Relaxed structures: amorphous SiO2/HfO2 with an oxide layer of 50% Li and 50% Mo

Each slab has the added oxide between SiO2 below and HfO2 above. Learned potentials melted, quenched and relaxed it. DFT then relaxed only its middle, for up to 12 steps.

A slab (Hf24Li4Mo4O110Si24), relaxed in r2SCAN:
166
Lattice="10.5 0 0 0 10.5 0 0 0 29" pbc="T T F"
O 3.967 4.629 5.079
O 3.258 1.998 5.315
O 1.226 3.705 5.371
O 4.621 7.228 5.412
Si 2.859 3.557 5.674
O 6.643 5.344 5.742
Si 5.016 5.669 5.826
O 9.648 1.973 6.143
O 9.304 4.615 6.122
O 6.356 9.007 6.077
O 3.869 9.921 6.131
O 8.404 7.239 6.18
Si 4.815 8.59 6.346
O 8.76 9.915 6.304
Si 10.417 3.417 6.353
Si 8.084 5.656 6.507
Si 3.644 0.997 6.561
Si 7.81 8.662 6.709
Si 8.967 0.831 7.092
O 5.014 1.647 7.15
O 2.965 3.715 7.286
O 4.716 5.544 7.404
O 7.546 1.38 7.65
O 2.458 1.23 7.704
O 0.539 3.223 7.872
O 4.599 8.04 7.876
Li 1.215 10.277 7.923
O 8.011 5.58 8.136
O 2.336 6.853 8.06
Si 2.073 2.758 8.238
Si 6.07 1.26 8.297
Si 3.93 6.607 8.302
O 7.625 8.585 8.342
O 9.85 0.458 8.386
O 5.637 10.237 8.665
O 10.43 6.488 8.86
O 0.984 8.976 8.951
Si 1.157 7.461 9.215
O 6.114 2.39 9.443
Si 9.078 5.797 9.389
Si 6.573 9.155 9.466
O 2.701 3.047 9.706
O 3.985 6.292 9.841
Si 9.965 0.774 9.944
O 8.878 1.943 10.009
O 9.326 4.405 10.219
O 0.946 1.297 10.355
O 5.638 8.224 10.377
O 8.693 6.8 10.607
O 7.43 9.917 10.606
O 5.791 4.734 10.775
Si 6.072 3.138 10.872
O 0.896 7.307 10.918
Si 8.973 3.106 11.112
Si 3.251 3.138 11.242
Si 4.503 5.63 11.182
O 9.746 10.336 11.223
O 4.721 2.487 11.511
O 7.457 3.09 11.725
O 3.32 4.673 11.716
Si 9.952 7.102 11.688
Si 5.056 8.329 11.908
Si 8.401 9.724 11.892
Si 0.92 1.577 11.999
O 3.809 9.307 12.13
O 10.124 2.597 12.187
O 2.297 2.389 12.285
O 4.761 6.772 12.265
O 9.07 8.35 12.444
O 10.028 6.08 12.896
O 6.268 8.782 12.898
O 1.218 0.316 12.968
O 7.884 0.096 13.186
Li 8.3 6.729 13.533
Hf 3.165 10.456 13.686
O 5.137 0.497 13.902
Si 6.469 10.07 13.915
Li 0.897 5.889 14.142
Li 10.303 10.186 14.134
O 5.251 7.181 14.858
O 3.131 8.905 14.925
O 0.133 8.592 15.068
O 0.203 1.15 15.282
O 2.928 1.243 15.287
O 2.766 6.019 15.299
O 8.265 7.14 15.332
O 6.703 9.67 15.44
Mo 3.855 7.436 15.758
O 5.732 2.887 15.951
O 0.17 6.055 16.037
O 1.668 3.545 16.138
Mo 9.688 7.636 16.15
Mo 1.153 1.878 16.498
Hf 4.414 1.527 16.649
O 5.026 5.45 16.7
O 8.829 9.199 17.028
Hf 1.779 5.415 17.126
O 7.714 4.704 17.204
Mo 6.008 4.16 17.262
O 4.735 8.176 17.305
O 2.457 7.297 17.407
Hf 6.575 9.156 17.352
O 2.381 1.022 17.692
O 10.363 2.207 17.698
O 5.49 0.368 17.808
O 4.194 3.037 17.914
O 10.202 7.424 18.141
O 7.176 2.529 18.168
O 7.212 7.449 18.198
O 0.291 4.738 18.465
Hf 8.943 3.475 18.613
O 2.948 5.301 18.904
Hf 9.288 9.074 18.979
O 7.497 9.989 19.147
O 5.743 4.709 19.168
Hf 3.378 7.553 19.214
O 0.309 10.223 19.293
O 3.239 9.491 19.449
Hf 2.047 0.474 19.63
Hf 6.835 1.3 19.674
Hf 6.91 6.307 19.737
Hf 3.752 3.699 19.767
O 8.619 5.035 19.82
Hf 10.393 6.203 19.785
O 2.16 2.479 20.129
O 8.603 2.224 20.182
O 1.599 7.31 20.223
O 5.195 7.328 20.198
O 5.175 2.262 20.302
O 8.805 7.551 20.3
O 3.477 0.925 21.904
O 6.974 0.927 21.902
O 10.473 0.925 21.899
O 3.477 6.175 21.903
O 6.97 6.176 21.904
O 10.475 6.174 21.9
O 10.477 3.45 22.095
O 3.478 3.452 22.095
O 6.972 3.453 22.097
O 3.478 8.702 22.096
O 6.973 8.703 22.094
O 10.475 8.702 22.095
Hf 1.727 2.336 22.383
Hf 5.225 2.335 22.387
Hf 8.724 2.336 22.384
Hf 1.725 7.587 22.381
Hf 5.226 7.585 22.385
Hf 8.724 7.587 22.384
Hf 3.477 4.922 23.486
Hf 6.974 4.921 23.488
Hf 10.477 4.922 23.483
Hf 3.478 10.171 23.487
Hf 6.976 10.172 23.486
Hf 10.476 10.174 23.484
O 1.722 0.967 23.857
O 5.229 0.966 23.863
O 8.727 0.966 23.859
O 1.728 3.774 23.91
O 5.224 3.771 23.918
O 8.725 3.772 23.91
O 1.723 6.216 23.853
O 5.225 6.215 23.86
O 8.727 6.213 23.854
O 1.728 9.026 23.908
O 5.226 9.023 23.913
O 8.724 9.024 23.91

A slab (Hf24Li4Mo4O110Si24), relaxed in r2SCAN:
166
Lattice="10.5 0 0 0 10.5 0 0 0 30" pbc="T T F"
O 2.502 4.258 5.498
O 5.231 5.897 5.72
O 10.445 3.09 5.916
Si 3.899 4.96 6.147
O 7.493 2.953 6.341
O 7.966 6.501 6.377
Si 1.437 3.488 6.511
O 4.702 3.563 6.475
Si 9.06 3.06 6.856
Si 6.396 6.218 6.864
O 0.376 6.528 6.889
O 3.147 6.063 7.12
O 2.119 2.193 7.175
Si 6.14 3.351 7.224
Si 9.309 6.097 7.259
O 9.16 4.525 7.501
O 5.918 7.503 7.719
O 6.425 4.864 7.801
Si 1.668 5.991 7.81
O 9.197 1.808 7.89
O 1.319 4.409 7.871
O 5.834 2.175 8.294
O 3.481 0.656 8.54
O 5.696 10.062 8.458
Si 2.323 1.757 8.727
O 9.209 6.753 8.708
Si 6.169 8.598 8.879
Si 5.029 0.92 8.958
O 7.749 8.847 9.07
O 0.892 1.212 9.249
O 1.892 6.64 9.29
Si 9.854 1.72 9.372
Si 8.795 7.845 9.768
O 2.999 2.743 9.876
O 9.83 3.264 9.875
O 5.294 8.037 10.09
O 9.125 0.696 10.424
O 10.016 8.718 10.399
O 5.008 1.217 10.569
O 1.417 4.732 10.842
Si 1.946 6.281 10.897
O 7.963 7.085 10.924
Si 3.829 2.162 11.186
Si 0.067 3.891 11.172
O 5.499 5.562 11.383
O 3.393 6.878 11.354
Si 5.002 7.102 11.353
Si 9.594 9.954 11.402
O 9.498 4.813 11.946
O 2.762 1.262 12.026
O 0.443 2.571 11.988
O 4.516 3.278 12.158
O 0.374 0.003 12.26
O 1.085 6.731 12.254
O 8.342 9.252 12.27
Si 7.592 7.771 12.354
O 5.948 7.858 12.497
Si 1.242 1.34 12.612
Si 5.511 4.492 12.604
O 7.074 4.1 12.767
Si 8.397 4.991 13.107
O 8.099 6.586 13.373
Si 1.461 6.092 13.713
O 1.496 4.448 13.756
O 5.11 5.159 14.06
O 2.949 6.553 14.1
O 1.389 1.761 14.18
O 9.006 4.351 14.445
O 9.775 9.537 14.474
Si 1.678 3.239 14.843
O 0.499 6.603 14.925
O 7.262 0.54 15.221
Mo 4.254 6.157 15.439
O 4.749 7.767 15.492
O 7.279 8.418 15.521
O 3.105 3.262 15.584
Li 5.689 9.495 15.671
Mo 8.817 9.234 15.826
Si 9.434 3.987 15.939
O 0.476 3.429 15.954
O 5.911 2.804 16.294
O 8.605 2.664 16.425
Mo 7.119 1.565 16.619
O 2.606 6.094 16.573
Mo 1.035 7.087 16.713
O 9.607 7.868 16.681
Li 7.905 6.73 16.76
O 1.729 8.617 16.751
Li 0.43 1.593 16.914
O 9.128 5.194 16.928
O 5.177 5.546 16.883
O 9.004 0.113 17.046
O 5.389 0.455 17.029
O 2.289 1.041 17.122
Hf 3.951 2.126 17.075
O 0.471 6.614 18.365
O 7.294 1.284 18.546
O 4.118 3.67 18.53
O 7.387 6.439 18.662
O 0.24 1.258 18.769
O 7.385 3.921 18.826
O 3.832 9.218 18.849
Hf 2.054 0.099 18.949
O 0.282 4.022 18.913
Hf 5.728 5.087 18.873
O 7.327 9.242 18.854
O 3.93 1.217 18.953
Hf 9.123 5.151 19.047
O 0.356 9.281 18.954
Hf 5.561 10.426 19.156
Hf 9.143 10.465 19.167
Li 1.87 5.066 19.339
O 5.312 6.665 20.033
O 2.189 6.738 20.208
Hf 7.367 7.811 20.246
Hf 0.362 2.638 20.322
Hf 0.478 7.835 20.335
Hf 7.337 2.587 20.383
Hf 3.811 2.672 20.389
O 9.24 6.705 20.369
Hf 3.757 7.933 20.398
O 2.069 1.433 20.473
O 5.702 1.382 20.595
O 9.005 1.43 20.554
O 5.577 3.993 20.741
O 2.174 3.896 20.815
O 9.033 3.974 20.812
O 5.628 9.125 20.807
O 2.096 9.239 20.835
O 9.031 9.172 20.794
O 0.347 2.796 22.464
O 3.845 2.796 22.465
O 7.347 2.798 22.463
O 0.348 8.046 22.466
O 3.846 8.046 22.467
O 7.35 8.047 22.466
O 0.351 0.072 22.66
O 3.851 0.072 22.661
O 7.351 0.073 22.658
O 0.353 5.323 22.661
O 3.852 5.322 22.66
O 7.352 5.325 22.658
Hf 5.602 4.209 22.948
Hf 9.102 4.21 22.948
Hf 5.601 9.46 22.95
Hf 2.101 4.208 22.95
Hf 2.1 9.458 22.952
Hf 9.101 9.459 22.951
Hf 0.351 1.545 24.048
Hf 3.852 1.545 24.049
Hf 7.352 1.546 24.047
Hf 7.353 6.794 24.05
Hf 0.353 6.794 24.051
Hf 3.853 6.793 24.051
O 2.098 2.838 24.423
O 5.599 2.839 24.419
O 9.098 2.839 24.42
O 2.098 8.088 24.426
O 5.599 8.089 24.422
O 9.101 8.089 24.424
O 2.102 0.396 24.475
O 5.603 0.398 24.473
O 9.101 0.397 24.474
O 2.104 5.646 24.476
O 5.604 5.647 24.474
O 9.102 5.648 24.474

A slab (Hf24Li4Mo4O110Si24), relaxed in r2SCAN:
166
Lattice="10.5 0 0 0 10.5 0 0 0 29" pbc="T T F"
O 4.016 4.548 5.243
O 9.2 5.596 5.314
O 5.059 8.904 5.323
O 6.581 5.103 5.449
O 1.372 5.433 5.362
O 3.246 7.139 5.422
O 7.426 7.683 5.488
O 5.934 2.507 5.606
O 7.062 10.428 5.561
O 8.515 2.015 5.71
O 2.529 9.743 5.701
Si 2.9 5.617 5.83
O 0.161 3.307 5.882
Si 5.436 4.038 5.914
Si 7.759 6.128 5.897
O 0.315 0.647 6.012
Si 0.003 4.905 6.035
Si 3.629 8.592 5.994
Si 6.535 8.962 5.989
Si 7.073 1.446 6.14
Si 9.963 1.967 6.412
Si 1.467 10.311 6.785
O 5.168 4.098 7.529
O 2.956 5.472 7.455
O 7.894 6.068 7.508
O 0.84 8.974 7.504
O 10.377 5.223 7.634
O 3.792 8.636 7.63
O 6.391 8.9 7.628
O 7.075 1.338 7.758
O 2.117 0.875 7.859
O 9.82 1.981 8.032
O 5.305 6.587 7.989
O 4.625 1.343 8.338
Si 4.356 5.309 8.253
Si 5.158 8.145 8.371
Si 9.157 5.873 8.487
Si 10.424 8.737 8.836
O 9.38 9.968 8.869
Si 3.174 1.217 9.048
Si 6.098 1.607 8.995
O 9.675 7.32 8.972
Si 9.851 0.971 9.33
O 6.492 3.056 9.672
O 8.597 4.902 9.679
O 4.006 5.329 9.815
O 5.005 8.308 9.94
O 3.114 2.554 10.004
O 3.099 10.491 10.108
O 6.157 0.492 10.158
O 0.725 0.738 10.159
O 0.901 8.723 10.152
O 8.734 1.553 10.329
Si 7.398 4.144 10.487
Li 1.736 7.187 10.898
Si 1.743 9.97 10.88
O 6.354 5.25 11.045
Si 4.754 5.373 11.261
Si 4.42 8.367 11.45
Si 3.463 2.649 11.612
O 2.825 8.645 11.627
Si 5.821 0.501 11.743
Si 8.481 1.87 11.895
O 8.016 3.454 11.851
O 0.906 5.876 11.87
O 4.619 1.568 12.036
O 4.079 4.108 12.006
O 4.531 6.809 11.993
O 5.34 9.503 12.174
O 7.237 0.96 12.433
O 2.068 2.398 12.39
O 1.344 10.402 12.447
O 9.895 1.753 12.642
Si 0.94 1.403 13.007
Mo 0.892 5.792 13.613
Li 2.225 9.131 13.777
Li 8.133 4.291 13.895
O 2.123 4.599 14.152
O 9.828 5.223 14.198
O 1.273 7.427 14.259
O 1.017 1.423 14.597
O 8.004 2.527 14.671
O 4.498 9.536 14.933
O 4.681 4.358 15.262
O 8.002 10.446 15.359
O 7.369 5.122 15.518
O 1.934 9.572 15.696
O 9.595 7.55 15.999
Mo 8.096 1.636 16.141
Hf 2.719 4.372 16.129
Li 9.229 5.643 16.114
Mo 5.845 5.166 16.393
O 5.39 6.797 16.369
Hf 1.187 0.915 16.493
O 1.834 6.041 16.513
Hf 1.031 7.889 16.475
Mo 3.964 9.806 16.526
Hf 8.509 9.05 16.733
O 3.239 0.956 16.758
O 9.721 2.07 16.768
O 1.558 3.005 16.999
O 6.891 2.619 17.113
O 10.4 9.803 17.13
O 5.396 9.929 17.543
O 4.091 4.516 17.618
O 3.112 8.39 17.557
O 8.071 0.258 17.838
O 10.245 4.919 18.115
O 7.339 8.116 18.099
O 6.777 5.095 18.208
O 0.241 7.819 18.483
O 0.767 1.063 18.703
Hf 0.214 3.042 18.692
Hf 6.931 3.092 19.135
Hf 0.129 9.76 19.34
Hf 6.886 10.081 19.334
Hf 6.893 6.726 19.449
O 6.197 1.351 19.462
Hf 3.566 4.772 19.508
O 4.816 6.393 19.546
Hf 3.519 7.974 19.475
Hf 0.108 6.132 19.583
O 2.247 6.393 19.606
O 8.868 3.143 19.756
O 1.706 3.761 19.863
O 5.245 3.747 20.021
O 8.728 6.463 20.031
O 5.415 8.764 19.983
O 1.887 9.082 20.036
O 8.779 9.364 20.005
O 0.059 5.049 21.602
O 3.558 5.049 21.604
O 7.06 5.051 21.603
O 0.057 10.301 21.618
O 3.557 10.302 21.615
O 7.06 10.3 21.613
O 0.057 2.522 21.804
O 3.559 2.521 21.802
O 7.056 2.522 21.803
O 0.058 7.774 21.808
O 3.558 7.775 21.807
O 7.057 7.774 21.807
Hf 1.808 3.636 22.084
Hf 5.307 3.635 22.087
Hf 8.806 3.636 22.085
Hf 1.808 8.889 22.1
Hf 5.309 8.887 22.097
Hf 8.808 8.888 22.098
Hf 7.057 1.05 23.196
Hf 0.056 1.054 23.199
Hf 3.558 1.052 23.197
Hf 0.057 6.296 23.19
Hf 3.557 6.297 23.189
Hf 7.057 6.297 23.189
O 1.808 2.197 23.614
O 5.306 2.195 23.618
O 8.806 2.197 23.615
O 1.807 5.001 23.559
O 5.309 5.001 23.56
O 8.81 5.002 23.56
O 1.808 7.441 23.619
O 5.306 7.441 23.619
O 8.806 7.442 23.618
O 1.809 10.255 23.575
O 5.312 10.253 23.571
O 8.806 10.255 23.574

A slab (Hf24Li4Mo4O110Si24), relaxed in r2SCAN:
166
Lattice="10.5 0 0 0 10.5 0 0 0 29" pbc="T T F"
O 6.726 3.791 5.05
O 4.233 2.712 5.12
O 1.91 1.123 5.509
O 9.252 4.657 5.546
Si 5.255 3.833 5.735
O 4.84 5.424 5.714
O 0.233 6.815 5.863
O 0.331 9.541 5.885
Si 3.357 1.663 6.036
Si 7.985 3.82 6.078
O 4.16 0.255 6.264
O 8.543 8.26 6.339
O 8.288 2.269 6.396
Si 10.364 5.351 6.501
Si 10.164 8.204 6.498
Si 1.011 0.326 6.611
O 1.026 4.237 6.644
O 6.202 9.382 6.738
O 4.175 7.852 6.87
Si 4.406 6.244 7.08
Si 4.647 9.438 7.117
O 10.489 1.35 7.316
O 2.946 2.609 7.317
O 5.408 3.419 7.332
Si 7.622 9.087 7.391
O 7.623 4.59 7.468
O 3.037 5.492 7.47
Si 8.918 1.454 7.635
Si 2.288 4.052 7.645
O 8.337 10.475 7.728
O 1.908 10.267 7.835
O 9.9 5.67 8.034
O 10.433 8.205 8.112
Si 6.268 4.406 8.321
O 5.475 5.844 8.288
O 4.267 9.809 8.658
O 7.386 8.302 8.777
O 8.599 2.178 9.032
Si 10.288 6.881 9.04
O 1.87 3.985 9.236
Si 2.78 10.176 9.174
O 6.672 3.826 9.774
O 1.148 6.461 9.818
O 2.21 8.941 10.056
O 2.798 0.995 10.155
O 9.097 6.926 10.158
Si 7.673 2.603 10.301
Si 7.816 8.016 10.303
Si 1.549 5.021 10.43
O 6.46 7.253 10.864
O 6.811 1.509 11.033
O 8.293 9.175 11.204
O 8.838 3.039 11.39
O 0.287 4.62 11.396
O 2.797 5.105 11.47
Si 2.68 8.851 11.602
O 4.308 8.852 11.58
Si 2.324 1.194 11.712
Li 8.036 0.282 11.758
O 1.004 2.139 11.762
Li 9.311 6.077 11.922
Si 10.293 3.193 12.037
Si 5.465 7.783 12.002
Li 5.402 1.774 12.096
O 2.07 10.191 12.275
O 2.216 7.501 12.361
Si 3.103 6.17 12.648
O 4.672 6.496 12.637
O 3.529 1.757 12.683
O 9.697 0.375 12.863
O 6.289 8.511 13.173
O 8.285 6.582 13.295
O 10.088 3.418 13.638
Si 7.528 7.779 13.927
O 5.694 1.945 14.201
O 2.705 5.636 14.155
O 0.796 9.049 14.232
O 8.496 9.086 14.439
Mo 10.116 10.221 14.393
Mo 3.702 1.61 14.7
O 2.928 0.139 14.97
Si 9.88 2.629 15.029
O 0.383 1.349 15.084
O 8.374 1.9 15.091
O 2.66 2.87 15.109
O 6.911 7.519 15.445
Mo 6.623 2.084 15.779
O 6.742 3.777 15.978
Mo 2.663 6.125 15.96
Li 7.359 5.796 16.224
O 10.019 3.547 16.339
O 6.824 0.127 16.366
O 4.736 1.515 16.408
O 1.217 6.958 16.395
O 4.061 7.157 16.419
Hf 7.988 8.92 16.441
O 9.72 10.083 16.464
O 8.979 7.273 17.04
O 2.75 4.86 17.116
O 6.673 2.035 17.905
O 6.389 5.84 17.965
Hf 0.196 0.209 18.132
Hf 5.467 0.271 18.053
O 1.365 1.953 18.061
O 6.621 8.782 18.072
O 1.309 8.936 18.093
Hf 5.093 7.327 18.195
Hf 10.42 3.479 18.282
Hf 10.397 7.347 18.319
O 0.574 5.426 18.459
O 4.159 9.198 18.5
O 9.425 1.635 18.875
O 9.388 9.35 18.959
O 8.643 4.01 19.062
O 4.168 1.121 19.279
O 3.519 6.91 19.362
Hf 7.598 2.202 19.601
O 3.488 3.873 19.633
Hf 7.372 5.454 19.631
Hf 2.595 2.116 19.705
Hf 2.251 5.347 19.686
O 8.8 6.958 19.697
Hf 2.505 8.864 19.663
Hf 7.73 8.741 19.793
O 6.735 0.212 19.937
O 1.396 0.161 20.073
O 0.978 3.623 20.184
O 6.411 3.741 20.248
O 1.151 7.323 20.183
O 6.222 7.261 20.174
O 2.308 1.978 21.814
O 7.558 1.981 21.814
O 2.306 5.468 21.816
O 7.557 5.471 21.816
O 2.304 8.969 21.812
O 7.554 8.974 21.81
O 5.031 1.971 22.014
O 10.279 1.972 22.008
O 5.029 5.469 22.015
O 10.279 5.471 22.012
O 5.026 8.967 22.008
O 10.277 8.972 22.002
Hf 0.892 0.222 22.294
Hf 6.14 0.219 22.296
Hf 0.895 3.721 22.298
Hf 6.145 3.721 22.302
Hf 0.891 7.221 22.295
Hf 6.14 7.218 22.298
Hf 3.556 1.968 23.401
Hf 8.806 1.97 23.398
Hf 3.555 5.466 23.403
Hf 8.806 5.471 23.401
Hf 3.554 8.965 23.399
Hf 8.806 8.971 23.394
O 2.258 0.222 23.768
O 4.699 0.213 23.821
O 7.509 0.224 23.767
O 9.951 0.219 23.819
O 2.261 3.721 23.776
O 4.704 3.716 23.828
O 7.512 3.724 23.777
O 9.954 3.719 23.822
O 2.258 7.218 23.771
O 4.699 7.218 23.826
O 7.51 7.225 23.769
O 9.951 7.224 23.82

A slab (Hf24Li4Mo4O110Si24), relaxed in r2SCAN:
166
Lattice="10.5 0 0 0 10.5 0 0 0 30" pbc="T T F"
O 2.177 1.953 5.47
O 4.917 3.121 5.732
O 10.025 1.533 5.888
O 7.594 2.522 5.984
O 1.139 9.95 5.99
O 7.888 10.375 6.117
Si 1.027 1.058 6.248
Si 3.613 2.255 6.243
O 4.228 0.771 6.417
Si 8.544 1.323 6.533
O 7.317 7.693 6.514
Si 6.32 3.353 6.569
O 6.665 4.953 6.577
O 0.892 7.412 6.729
O 9.104 5.886 6.85
O 3.289 8.769 6.868
Si 1.653 8.799 7.037
O 0.946 4.78 7.071
Si 7.343 9.203 7.117
Si 7.544 6.204 7.157
Si 0.102 6.146 7.378
Si 4.272 9.977 7.387
O 3.107 3.1 7.543
O 5.803 9.532 7.509
O 1.308 1.248 7.854
O 6.145 2.661 8.047
Si 2.081 4.221 8.078
O 8.712 1.345 8.177
O 3.034 5.487 8.434
O 8.376 9.32 8.397
O 1.35 9.315 8.579
O 7.179 6.339 8.736
O 3.615 0.023 8.772
Si 2.012 0.276 8.965
O 10.498 6.438 8.958
Si 8.544 0.18 9.301
O 5.086 4.484 9.406
O 1.546 3.804 9.549
Si 5.681 3.015 9.606
Si 4.056 5.67 9.629
O 4.855 7.07 9.681
Si 6.429 6.907 10.069
O 9.891 10.384 10.141
O 2.049 1.089 10.332
O 7.352 0.307 10.409
O 4.599 2.107 10.453
O 7.048 3.302 10.479
Si 10.205 6.252 10.528
O 8.881 5.34 10.721
O 6.957 8.282 10.697
Si 1.97 4.385 11.022
O 3.247 5.45 11.013
O 10.17 7.782 11.05
Si 3.193 1.702 11.318
Si 7.569 4.596 11.312
O 6.487 5.807 11.28
O 0.779 5.411 11.393
Si 10.143 9.371 11.396
Si 7.252 9.627 11.548
O 2.557 3.132 11.852
O 0.951 10.053 12.049
O 8.737 9.467 12.271
O 10.356 2.954 12.411
O 3.351 0.698 12.57
O 6.223 9.906 12.742
O 7.856 4.08 12.84
Li 3.783 6.332 12.8
O 3.414 8.418 12.812
Mo 2.184 9.458 13.386
O 2.067 5.857 13.644
O 0.683 8.285 13.565
Mo 9.428 3.527 13.688
O 4.913 5.168 13.869
Li 8.981 8.278 13.934
O 10.148 4.98 14.258
Li 3.981 1.07 14.354
Si 6.454 9.714 14.364
O 7.072 8.241 14.644
O 7.554 0.331 14.781
O 5.814 2.638 14.847
Mo 1.201 6.789 14.791
O 9.407 2.131 14.902
O 2.501 10.367 14.888
Mo 4.75 3.986 15.121
O 3.1 3.28 15.198
O 5.089 9.985 15.183
O 2.452 7.982 15.267
O 9.838 7.531 15.46
Si 8.737 0.878 15.754
O 9.778 10.127 15.96
O 4.723 7.085 16.23
O 1.248 5.79 16.271
Hf 6.763 7.296 16.488
Li 6.151 1.654 16.632
O 7.662 5.572 16.629
Si 9.592 8.626 16.632
Hf 3.826 9.043 16.559
O 4.793 4.534 16.872
O 8.063 1.517 17.055
O 4.408 1.885 17.345
O 1.251 2.097 17.339
O 8.109 8.571 17.29
Hf 2.867 3.132 17.366
O 5.462 8.783 17.767
O 2.793 7.631 17.922
O 0.051 8.147 17.875
Hf 4.312 6.243 18.086
O 3.112 10.181 18.159
Hf 0.975 6.173 18.27
O 2.665 4.975 18.357
O 9.856 5.211 18.484
O 6.302 6.503 18.51
Hf 7.874 5.17 18.627
O 9.793 0.17 18.67
O 6.293 0.511 18.892
Hf 0.866 1.349 19.141
Hf 8.144 1.303 19.133
O 6.928 3.387 19.102
Hf 4.423 1.014 19.181
O 2.841 2.458 19.38
O 9.821 2.627 19.441
Hf 6.322 8.848 19.648
Hf 2.805 8.717 19.73
Hf 9.811 8.845 19.768
O 4.341 7.127 19.949
O 8.319 7.135 19.901
O 1.131 7.241 19.989
O 8.048 9.807 20.123
O 1.177 9.895 20.07
O 4.542 9.724 20.248
O 1.154 4.599 20.815
O 4.628 4.562 20.796
O 8.17 4.647 20.835
O 4.75 2.028 21.026
O 1.11 2.089 21.133
O 8.011 2.052 21.109
Hf 6.396 3.587 21.246
Hf 2.886 3.59 21.28
Hf 9.921 3.589 21.3
O 2.866 8.035 21.698
O 6.368 8.034 21.692
O 9.881 8.031 21.697
Hf 1.138 6.497 21.896
Hf 4.638 6.501 21.895
Hf 8.143 6.498 21.895
O 2.871 0.105 22.375
O 6.377 0.107 22.363
O 9.871 0.101 22.378
O 2.887 5.512 22.393
O 6.388 5.514 22.392
O 9.887 5.508 22.402
Hf 1.117 1.204 22.922
Hf 4.618 1.206 22.912
Hf 8.12 1.206 22.923
O 2.877 2.542 23.077
O 6.375 2.542 23.079
O 9.878 2.538 23.095
Hf 2.874 8.937 23.503
Hf 6.375 8.942 23.498
Hf 9.877 8.934 23.505
O 1.128 7.683 23.642
O 4.628 7.687 23.636
O 8.128 7.689 23.633
O 1.123 10.124 24.223
O 4.63 10.128 24.215
O 8.117 10.127 24.224
